Relaxed structures from a DFT study of a free-standing (101) film of 6 cation layers cut from polar orthorhombic (Pmn21) HfO2; indexed on a 3.4 × 5.1 × 3.8 Å cell, with 1 × (F⁻ added on the positive face and O replaced by F on the negative face) per 26 Å² cell

They can include metastable forms, forms that only their symmetry keeps from distorting, and reference structures, such as a clean host or a free molecule. Many lattices were held, and may come from another functional. Learned potentials proposed many of the starting structures, and made any amorphous part.

A film (2 F, 12 Hf and 23 O atoms), relaxed in r2SCAN+rVV10:
37
Lattice="5.0933 0 0 0 5.1313 0 0 0 29" pbc="T T F"
F 3.453 2.762 6.988
O 0.884 2.473 7.081
Hf 4.72 1.515 8.246
Hf 2.034 3.612 8.24
O 2.953 0.379 8.773
O 0.425 4.809 8.872
O 3.54 2.783 9.48
O 0.978 2.371 9.572
Hf 2.466 1.33 10.725
Hf 4.991 3.803 10.77
O 0.806 0.367 11.501
O 3.335 4.769 11.482
O 3.882 2.312 11.958
O 1.335 2.829 11.983
Hf 0.22 1.371 13.286
Hf 2.757 3.764 13.294
O 3.671 0.369 14.02
O 1.131 4.773 14.051
O 1.646 2.31 14.492
O 4.194 2.82 14.502
Hf 3.057 1.338 15.817
Hf 0.52 3.801 15.823
O 1.379 0.395 16.548
O 3.92 4.745 16.511
O 1.988 2.835 16.998
O 4.524 2.3 17.07
Hf 3.402 3.751 18.317
Hf 0.848 1.389 18.356
O 0.111 4.673 18.83
O 2.685 0.471 18.867
O 1.933 2.825 19.517
O 4.471 2.382 19.723
Hf 2.988 1.259 20.745
Hf 0.553 3.925 20.736
O 1.181 0.605 21.026
O 3.858 4.694 21.285
F 1.86 2.851 22.012

A film (2 F, 12 Hf and 23 O atoms), relaxed in r2SCAN+rVV10:
37
Lattice="5.0933 0 0 0 5.1313 0 0 0 29" pbc="T T F"
F 0.913 2.35 6.989
O 3.439 2.638 7.081
Hf 4.586 1.495 8.24
Hf 2.18 3.591 8.248
O 0.414 4.728 8.78
O 2.978 0.298 8.868
O 1 2.321 9.481
O 3.531 2.733 9.574
Hf 5.02 3.778 10.724
Hf 2.45 1.305 10.773
O 0.796 0.337 11.491
O 3.358 4.739 11.495
O 3.888 2.282 11.99
O 1.342 2.8 11.954
Hf 0.213 1.337 13.294
Hf 2.775 3.73 13.29
O 3.679 0.331 14.038
O 1.135 4.734 14.039
O 1.653 2.274 14.481
O 4.199 2.784 14.517
Hf 3.061 1.309 15.824
Hf 0.525 3.773 15.821
O 1.381 0.367 16.546
O 3.929 4.718 16.52
O 1.991 2.808 16.997
O 4.528 2.272 17.077
Hf 3.408 3.721 18.321
Hf 0.851 1.359 18.36
O 0.114 4.646 18.839
O 2.687 0.439 18.87
O 1.936 2.795 19.517
O 4.476 2.352 19.729
Hf 2.993 1.228 20.749
Hf 0.558 3.895 20.742
O 1.188 0.573 21.035
O 3.865 4.665 21.295
F 1.873 2.819 22.011

A film (2 F, 12 Hf and 23 O atoms), relaxed in r2SCAN+rVV10:
37
Lattice="5.0933 0 0 0 5.1313 0 0 0 29.4" pbc="T T F"
F 3.49 4.423 6.985
O 1.37 2.547 7.552
Hf 2.609 3.815 8.587
Hf 0.285 1.498 8.786
O 3.591 0.513 9.35
O 4.228 3.014 9.485
O 1.166 4.93 9.634
O 1.582 2.399 10.05
Hf 2.795 1.102 11.163
Hf 0.328 3.685 11.221
O 4.438 1.951 11.92
O 3.695 4.501 11.89
O 1.321 0.089 12.338
O 1.717 2.656 12.48
Hf 0.377 1.449 13.726
Hf 2.739 4 13.721
O 3.706 0.626 14.367
O 4.484 3.191 14.374
O 1.338 5.063 14.925
O 1.762 2.504 14.993
Hf 2.759 1.101 16.224
Hf 0.361 3.68 16.232
O 4.539 1.893 16.799
O 3.686 4.469 16.858
O 1.345 0.038 17.448
O 1.783 2.605 17.534
Hf 0.369 1.448 18.688
Hf 2.708 4.023 18.772
O 3.585 0.769 19.201
O 4.561 3.265 19.167
O 1.237 5.119 19.931
O 1.708 2.531 20.144
Hf 2.81 1.036 21.112
Hf 0.183 3.696 21.11
O 3.451 4.337 21.267
O 4.48 1.92 21.694
F 1.243 4.974 22.415
